Relaxed structures from a DFT study of these cases:
- phenylphosphonic acid adsorbed on bare Ru(0001)
- the reaction PhPO3H2 → C6H6O3P* + H* (by O-H scission; PhPO3H2 = phenylphosphonic acid) on bare Ru(0001)
- the reaction PhPO3H2 → C6H6O3P* + H* (by C-H scission; PhPO3H2 = phenylphosphonic acid) on bare Ru(0001)

They can include metastable forms and reference structures, such as a clean host or a free molecule. Learned potentials proposed many of the starting structures, and made any amorphous part.

A slab (C6H7O3PRu64), relaxed in r2SCAN+rVV10 with the first 32 atoms held:
81
Lattice="10.788 0 0 -5.394 9.3427 0 0 0 27.5" pbc="T T F"
Ru 0 1.557 6
Ru 2.697 1.557 6
Ru 5.394 1.557 6
Ru 8.091 1.557 6
Ru -1.348 3.893 6
Ru 1.348 3.893 6
Ru 4.045 3.893 6
Ru 6.743 3.893 6
Ru -2.697 6.228 6
Ru 0 6.228 6
Ru 2.697 6.228 6
Ru 5.394 6.228 6
Ru -4.045 8.564 6
Ru -1.348 8.564 6
Ru 1.348 8.564 6
Ru 4.045 8.564 6
Ru 1.348 0.779 8.126
Ru 4.045 0.779 8.126
Ru 6.743 0.779 8.126
Ru 9.44 0.779 8.126
Ru 0 3.114 8.126
Ru 2.697 3.114 8.126
Ru 5.394 3.114 8.126
Ru 8.091 3.114 8.126
Ru -1.348 5.45 8.126
Ru 1.348 5.45 8.126
Ru 4.045 5.45 8.126
Ru 6.743 5.45 8.126
Ru -2.697 7.786 8.126
Ru 0 7.786 8.126
Ru 2.697 7.786 8.126
Ru 5.394 7.786 8.126
Ru -0.009 1.558 10.243
Ru 5.396 1.557 10.233
Ru 8.088 1.56 10.239
Ru 6.739 3.896 10.238
Ru -2.707 6.226 10.248
Ru -4.047 8.569 10.249
Ru -1.352 8.569 10.249
Ru 2.7 1.56 10.265
Ru -1.347 3.896 10.255
Ru 1.344 3.889 10.256
Ru 4.041 3.891 10.262
Ru -0.005 6.235 10.264
Ru 2.7 6.233 10.253
Ru 5.394 6.227 10.262
Ru 1.348 8.565 10.251
Ru 4.04 8.575 10.255
Ru 4.03 0.744 12.283
Ru 1.33 0.758 12.292
Ru 9.463 0.77 12.295
Ru 0.001 3.121 12.283
Ru 2.674 3.134 12.336
Ru -1.328 5.474 12.289
Ru 1.325 5.471 12.287
Ru 4.04 5.491 12.288
Ru 6.738 5.48 12.293
Ru -2.702 7.79 12.297
Ru -0.011 7.769 12.293
Ru 2.7 7.758 12.292
Ru 5.391 7.798 12.299
Ru 6.747 0.727 12.407
Ru 5.357 3.136 12.399
Ru 8.142 3.151 12.397
C 6.038 3.616 14.438
H 2.834 0.509 14.478
C 6.081 1.094 14.489
C 7.504 1.119 14.487
C 5.325 2.358 14.467
C 8.22 2.389 14.484
O 2.743 3.327 14.5
C 7.498 3.616 14.472
H 5.542 4.494 14.845
H 5.583 0.224 14.899
H 8.029 0.252 14.873
H 9.231 2.391 14.876
H 7.983 4.505 14.862
P 3.697 2.381 15.173
O 3.163 0.906 15.333
O 3.933 2.815 16.681
H 3.112 2.942 17.171

A slab (C6H7O3PRu64), relaxed in r2SCAN+rVV10 with the first 32 atoms held:
81
Lattice="10.788 0 0 -5.394 9.3427 0 0 0 27.5" pbc="T T F"
Ru 0 1.557 6
Ru 2.697 1.557 6
Ru 5.394 1.557 6
Ru 8.091 1.557 6
Ru -1.348 3.893 6
Ru 1.348 3.893 6
Ru 4.045 3.893 6
Ru 6.743 3.893 6
Ru -2.697 6.228 6
Ru 0 6.228 6
Ru 2.697 6.228 6
Ru 5.394 6.228 6
Ru -4.045 8.564 6
Ru -1.348 8.564 6
Ru 1.348 8.564 6
Ru 4.045 8.564 6
Ru 1.348 0.779 8.126
Ru 4.045 0.779 8.126
Ru 6.743 0.779 8.126
Ru 9.44 0.779 8.126
Ru 0 3.114 8.126
Ru 2.697 3.114 8.126
Ru 5.394 3.114 8.126
Ru 8.091 3.114 8.126
Ru -1.348 5.45 8.126
Ru 1.348 5.45 8.126
Ru 4.045 5.45 8.126
Ru 6.743 5.45 8.126
Ru -2.697 7.786 8.126
Ru 0 7.786 8.126
Ru 2.697 7.786 8.126
Ru 5.394 7.786 8.126
Ru -0.011 1.556 10.243
Ru -2.701 6.231 10.25
Ru -0.004 6.226 10.243
Ru 2.698 6.226 10.236
Ru -4.048 8.559 10.226
Ru 2.703 1.564 10.251
Ru 5.392 1.56 10.256
Ru 8.089 1.559 10.258
Ru -1.352 3.903 10.262
Ru 1.35 3.895 10.26
Ru 4.042 3.9 10.259
Ru 6.741 3.891 10.271
Ru 5.394 6.233 10.258
Ru -1.351 8.572 10.256
Ru 1.348 8.562 10.257
Ru 4.045 8.572 10.255
Ru 1.34 0.806 12.295
Ru 4.09 0.779 12.306
Ru 6.74 0.773 12.301
Ru 9.389 0.784 12.308
Ru -0.039 3.134 12.306
Ru 2.724 3.14 12.333
Ru 5.407 3.118 12.292
Ru 8.081 3.123 12.298
Ru -1.327 5.443 12.293
Ru 6.735 5.411 12.318
Ru 1.333 5.484 12.295
Ru 4.026 5.451 12.286
Ru 0.036 7.767 12.294
Ru 2.657 7.766 12.292
Ru -2.663 7.772 12.357
Ru 5.353 7.774 12.361
C 1.376 0.65 14.412
C -4.075 7.112 14.445
C -2.779 9.215 14.352
C -5.283 9.271 14.373
O 2.708 3.051 14.541
C -2.808 7.788 14.497
C 5.477 7.84 14.505
H 3.544 0.383 14.627
H 9.994 0.473 14.653
O 0.094 2.935 14.718
H 6.692 6.056 14.723
H 0.05 3.907 14.812
H -1.946 7.275 14.906
H 4.596 7.364 14.919
P 1.522 2.283 15.033
O 1.559 2.281 16.63
H 2.393 2.636 16.959

A slab (C6H7O3PRu64), relaxed in r2SCAN+rVV10 with the first 32 atoms held:
81
Lattice="10.788 0 0 -5.394 9.3427 0 0 0 27.5" pbc="T T F"
Ru 0 1.557 6
Ru 2.697 1.557 6
Ru 5.394 1.557 6
Ru 8.091 1.557 6
Ru -1.348 3.893 6
Ru 1.348 3.893 6
Ru 4.045 3.893 6
Ru 6.743 3.893 6
Ru -2.697 6.228 6
Ru 0 6.228 6
Ru 2.697 6.228 6
Ru 5.394 6.228 6
Ru -4.045 8.564 6
Ru -1.348 8.564 6
Ru 1.348 8.564 6
Ru 4.045 8.564 6
Ru 1.348 0.779 8.126
Ru 4.045 0.779 8.126
Ru 6.743 0.779 8.126
Ru 9.44 0.779 8.126
Ru 0 3.114 8.126
Ru 2.697 3.114 8.126
Ru 5.394 3.114 8.126
Ru 8.091 3.114 8.126
Ru -1.348 5.45 8.126
Ru 1.348 5.45 8.126
Ru 4.045 5.45 8.126
Ru 6.743 5.45 8.126
Ru -2.697 7.786 8.126
Ru 0 7.786 8.126
Ru 2.697 7.786 8.126
Ru 5.394 7.786 8.126
Ru 1.348 3.891 10.237
Ru -0.005 6.231 10.247
Ru 2.698 6.228 10.248
Ru -4.045 8.569 10.228
Ru -1.355 8.569 10.247
Ru 4.041 8.575 10.234
Ru -0.006 1.555 10.253
Ru 2.694 1.556 10.26
Ru 5.391 1.563 10.267
Ru 8.087 1.561 10.264
Ru -1.347 3.893 10.259
Ru 4.039 3.897 10.261
Ru 6.738 3.893 10.259
Ru -2.706 6.227 10.258
Ru 5.389 6.226 10.257
Ru 1.341 8.561 10.255
Ru 4.073 0.806 12.32
Ru 6.74 0.764 12.303
Ru 9.398 0.802 12.309
Ru 2.685 3.131 12.286
Ru 5.395 3.1 12.293
Ru 8.097 3.122 12.302
Ru -0.004 3.151 12.294
Ru -1.318 5.417 12.292
Ru 4.025 5.436 12.342
Ru 6.768 5.415 12.309
Ru 1.324 5.454 12.294
Ru 0.036 7.782 12.295
Ru 2.647 7.804 12.27
Ru 5.351 7.784 12.325
Ru 1.341 0.814 12.353
Ru -2.667 7.759 12.36
C -3.887 7.11 14.352
C 5.59 7.756 14.443
C -5.24 9.205 14.416
C -2.767 9.31 14.428
C 1.359 0.64 14.498
O 4.105 5.456 14.516
C -2.683 7.877 14.496
H 6.954 6.052 14.634
H 2.37 7.639 14.615
H 10.007 0.345 14.707
H 3.518 0.538 14.702
H 1.31 1.64 14.914
H -1.791 7.412 14.9
P 4.309 6.789 15.177
O 3.004 7.647 15.378
O 4.803 6.579 16.672
H 4.293 5.911 17.147

A slab (C6H7O3PRu64), relaxed in r2SCAN+rVV10 with the first 32 atoms held:
81
Lattice="10.788 0 0 -5.394 9.3427 0 0 0 27.5" pbc="T T F"
Ru 0 1.557 6
Ru 2.697 1.557 6
Ru 5.394 1.557 6
Ru 8.091 1.557 6
Ru -1.348 3.893 6
Ru 1.348 3.893 6
Ru 4.045 3.893 6
Ru 6.743 3.893 6
Ru -2.697 6.228 6
Ru 0 6.228 6
Ru 2.697 6.228 6
Ru 5.394 6.228 6
Ru -4.045 8.564 6
Ru -1.348 8.564 6
Ru 1.348 8.564 6
Ru 4.045 8.564 6
Ru 1.348 0.779 8.126
Ru 4.045 0.779 8.126
Ru 6.743 0.779 8.126
Ru 9.44 0.779 8.126
Ru 0 3.114 8.126
Ru 2.697 3.114 8.126
Ru 5.394 3.114 8.126
Ru 8.091 3.114 8.126
Ru -1.348 5.45 8.126
Ru 1.348 5.45 8.126
Ru 4.045 5.45 8.126
Ru 6.743 5.45 8.126
Ru -2.697 7.786 8.126
Ru 0 7.786 8.126
Ru 2.697 7.786 8.126
Ru 5.394 7.786 8.126
Ru 0 1.549 10.225
Ru 2.694 1.565 10.248
Ru 1.356 3.895 10.245
Ru -1.354 8.564 10.241
Ru 1.348 8.564 10.241
Ru 5.392 1.556 10.258
Ru 8.089 1.566 10.257
Ru -1.36 3.901 10.251
Ru 4.041 3.896 10.26
Ru 6.741 3.898 10.259
Ru -2.697 6.237 10.263
Ru -0.009 6.232 10.255
Ru 2.698 6.238 10.26
Ru 5.393 6.228 10.265
Ru -4.048 8.57 10.259
Ru 4.045 8.568 10.252
Ru 4.077 0.766 12.292
Ru 6.697 0.763 12.292
Ru -0.002 3.131 12.279
Ru 2.747 3.124 12.309
Ru 5.388 3.111 12.305
Ru 8.04 3.114 12.306
Ru 4.05 5.449 12.3
Ru -1.371 5.474 12.342
Ru 1.371 5.481 12.304
Ru 6.723 5.457 12.295
Ru 5.387 7.749 12.322
Ru -2.682 7.787 12.288
Ru -0.003 7.82 12.289
Ru 2.676 7.778 12.285
Ru 1.384 0.771 12.368
Ru 9.392 0.765 12.368
C 9.504 2.161 14.349
C 10.719 0.013 14.433
C 1.223 2.123 14.388
C -0.017 2.898 14.394
C 1.195 0.697 14.509
C 9.481 0.736 14.51
H 8.597 2.708 14.628
O -1.253 5.356 14.554
H 2.15 2.618 14.686
O 1.26 5.324 14.667
H 5.31 8.296 14.702
H 2.111 4.856 14.762
H 2.053 0.178 14.919
H 8.599 0.253 14.912
P -0.099 4.529 15.016
O -0.097 4.416 16.605
H -0.373 5.234 17.037

A slab (C6H7O3PRu64), relaxed in r2SCAN+rVV10 with the first 32 atoms held:
81
Lattice="10.788 0 0 -5.394 9.3427 0 0 0 27.5" pbc="T T F"
Ru 0 1.557 6
Ru 2.697 1.557 6
Ru 5.394 1.557 6
Ru 8.091 1.557 6
Ru -1.348 3.893 6
Ru 1.348 3.893 6
Ru 4.045 3.893 6
Ru 6.743 3.893 6
Ru -2.697 6.228 6
Ru 0 6.228 6
Ru 2.697 6.228 6
Ru 5.394 6.228 6
Ru -4.045 8.564 6
Ru -1.348 8.564 6
Ru 1.348 8.564 6
Ru 4.045 8.564 6
Ru 1.348 0.779 8.126
Ru 4.045 0.779 8.126
Ru 6.743 0.779 8.126
Ru 9.44 0.779 8.126
Ru 0 3.114 8.126
Ru 2.697 3.114 8.126
Ru 5.394 3.114 8.126
Ru 8.091 3.114 8.126
Ru -1.348 5.45 8.126
Ru 1.348 5.45 8.126
Ru 4.045 5.45 8.126
Ru 6.743 5.45 8.126
Ru -2.697 7.786 8.126
Ru 0 7.786 8.126
Ru 2.697 7.786 8.126
Ru 5.394 7.786 8.126
Ru 2.69 1.556 10.249
Ru 5.393 1.559 10.247
Ru -1.352 3.896 10.228
Ru 1.348 3.902 10.234
Ru 6.744 3.899 10.247
Ru -1.352 8.562 10.237
Ru -0.001 1.555 10.259
Ru 8.094 1.555 10.257
Ru 4.049 3.891 10.255
Ru -2.7 6.227 10.262
Ru 0.001 6.227 10.253
Ru 2.696 6.233 10.263
Ru 5.391 6.234 10.267
Ru -4.042 8.568 10.26
Ru 1.342 8.565 10.259
Ru 4.045 8.564 10.259
Ru 6.705 0.746 12.292
Ru 9.403 0.744 12.309
Ru 1.361 0.764 12.343
Ru 4.061 0.783 12.294
Ru 0.035 3.112 12.325
Ru 2.742 3.132 12.27
Ru 5.351 3.11 12.295
Ru 4.04 5.434 12.303
Ru 1.382 5.473 12.31
Ru 6.706 5.477 12.32
Ru -2.691 7.804 12.287
Ru -0.002 7.82 12.295
Ru 2.686 7.792 12.301
Ru 5.389 7.773 12.293
Ru 8.054 3.088 12.356
Ru -1.35 5.485 12.353
C 9.273 2.442 14.348
C -0.202 3.083 14.443
C -0.151 4.532 14.416
C -2.624 4.647 14.431
O 1.27 0.774 14.515
C 8.072 3.214 14.492
C -1.353 5.315 14.498
H 9.215 1.385 14.632
H 3.015 2.951 14.62
H 0.785 5.009 14.71
H 7.276 5.221 14.706
H 7.18 2.754 14.899
H -1.299 6.315 14.913
P 1.072 2.107 15.178
O 2.382 2.958 15.383
O 0.573 1.899 16.672
H 1.074 1.225 17.147

A slab (C6H7O3PRu64), relaxed in r2SCAN+rVV10 with the first 32 atoms held:
81
Lattice="10.788 0 0 -5.394 9.3427 0 0 0 27.5" pbc="T T F"
Ru 0 1.557 6
Ru 2.697 1.557 6
Ru 5.394 1.557 6
Ru 8.091 1.557 6
Ru -1.348 3.893 6
Ru 1.348 3.893 6
Ru 4.045 3.893 6
Ru 6.743 3.893 6
Ru -2.697 6.228 6
Ru 0 6.228 6
Ru 2.697 6.228 6
Ru 5.394 6.228 6
Ru -4.045 8.564 6
Ru -1.348 8.564 6
Ru 1.348 8.564 6
Ru 4.045 8.564 6
Ru 1.348 0.779 8.126
Ru 4.045 0.779 8.126
Ru 6.743 0.779 8.126
Ru 9.44 0.779 8.126
Ru 0 3.114 8.126
Ru 2.697 3.114 8.126
Ru 5.394 3.114 8.126
Ru 8.091 3.114 8.126
Ru -1.348 5.45 8.126
Ru 1.348 5.45 8.126
Ru 4.045 5.45 8.126
Ru 6.743 5.45 8.126
Ru -2.697 7.786 8.126
Ru 0 7.786 8.126
Ru 2.697 7.786 8.126
Ru 5.394 7.786 8.126
Ru 8.098 1.564 10.223
Ru -2.696 6.231 10.244
Ru -4.045 8.569 10.244
Ru -0.004 1.559 10.254
Ru 2.69 1.56 10.253
Ru 5.383 1.565 10.254
Ru -1.352 3.892 10.253
Ru 1.35 3.897 10.271
Ru 4.041 3.894 10.255
Ru 6.735 3.887 10.254
Ru -0.003 6.227 10.253
Ru 2.694 6.228 10.255
Ru 5.396 6.232 10.26
Ru -1.345 8.569 10.257
Ru 1.347 8.555 10.253
Ru 4.035 8.566 10.254
Ru 1.351 0.784 12.282
Ru 4.011 0.793 12.326
Ru 6.728 0.776 12.295
Ru 9.468 0.764 12.35
Ru 0.033 3.139 12.309
Ru 2.682 3.127 12.293
Ru 5.366 3.157 12.306
Ru 8.087 3.152 12.347
Ru 1.35 5.437 12.292
Ru -1.346 5.456 12.281
Ru 4.041 5.452 12.297
Ru 6.733 5.471 12.309
Ru 2.717 7.747 12.306
Ru -2.711 7.783 12.299
Ru -0.009 7.755 12.326
Ru 5.403 7.773 12.308
H 6.726 7.001 13.415
C 8.066 0.106 14.364
O 4.094 0.746 14.447
C 6.801 0.811 14.416
C 6.828 2.26 14.365
O -0.004 7.851 14.447
C 9.312 0.813 14.495
C 9.298 2.248 14.451
C 8.065 2.983 14.492
H 5.905 2.786 14.629
H 2.662 8.386 14.628
H -0.577 2.772 14.738
H 10.17 0.301 14.913
H 8.055 3.981 14.916
P -0.079 9.301 14.902
O -0.038 9.334 16.498
H -0.86 9.026 16.897

A slab (C6H7O3PRu64), relaxed in r2SCAN+rVV10 with the first 32 atoms held:
81
Lattice="10.788 0 0 -5.394 9.3427 0 0 0 27.5" pbc="T T F"
Ru 0 1.557 6
Ru 2.697 1.557 6
Ru 5.394 1.557 6
Ru 8.091 1.557 6
Ru -1.348 3.893 6
Ru 1.348 3.893 6
Ru 4.045 3.893 6
Ru 6.743 3.893 6
Ru -2.697 6.228 6
Ru 0 6.228 6
Ru 2.697 6.228 6
Ru 5.394 6.228 6
Ru -4.045 8.564 6
Ru -1.348 8.564 6
Ru 1.348 8.564 6
Ru 4.045 8.564 6
Ru 1.348 0.779 8.126
Ru 4.045 0.779 8.126
Ru 6.743 0.779 8.126
Ru 9.44 0.779 8.126
Ru 0 3.114 8.126
Ru 2.697 3.114 8.126
Ru 5.394 3.114 8.126
Ru 8.091 3.114 8.126
Ru -1.348 5.45 8.126
Ru 1.348 5.45 8.126
Ru 4.045 5.45 8.126
Ru 6.743 5.45 8.126
Ru -2.697 7.786 8.126
Ru 0 7.786 8.126
Ru 2.697 7.786 8.126
Ru 5.394 7.786 8.126
Ru 5.395 1.555 10.244
Ru 8.098 1.57 10.234
Ru 4.044 3.896 10.24
Ru -2.693 6.229 10.25
Ru 2.68 6.221 10.238
Ru 5.39 6.231 10.241
Ru 1.331 8.562 10.238
Ru 4.059 8.569 10.225
Ru -0.018 1.561 10.256
Ru 2.689 1.559 10.268
Ru -1.355 3.898 10.264
Ru 1.341 3.884 10.254
Ru 6.745 3.889 10.255
Ru -0.013 6.235 10.26
Ru -4.045 8.563 10.256
Ru -1.352 8.557 10.258
Ru 1.337 0.799 12.313
Ru 4.006 0.818 12.31
Ru -0.007 3.106 12.291
Ru 2.701 3.108 12.287
Ru 5.342 3.157 12.283
Ru 8.09 3.154 12.308
Ru 1.334 5.417 12.324
Ru 4.077 5.445 12.258
Ru -1.374 5.473 12.303
Ru 6.719 5.46 12.301
Ru -2.698 7.77 12.329
Ru 2.724 7.751 12.286
Ru 5.414 7.758 12.29
Ru 9.428 0.77 12.382
Ru 6.698 0.853 12.366
Ru -0.041 7.773 12.398
H 2.668 0.025 13.39
C 1.086 8.533 13.966
C 6.279 0.557 14.421
C 2.384 7.922 14.352
C 8.773 0.867 14.52
C 7.422 1.414 14.486
O 1.407 5.38 14.466
C 3.528 8.797 14.516
H 5.303 0.909 14.747
H 4.329 5.673 14.69
H 7.287 2.441 14.823
H 4.459 8.373 14.882
H 9.556 1.467 14.971
P 2.321 6.351 15.161
O 3.782 5.873 15.487
H 0.856 6.527 16.704
O 1.818 6.552 16.654
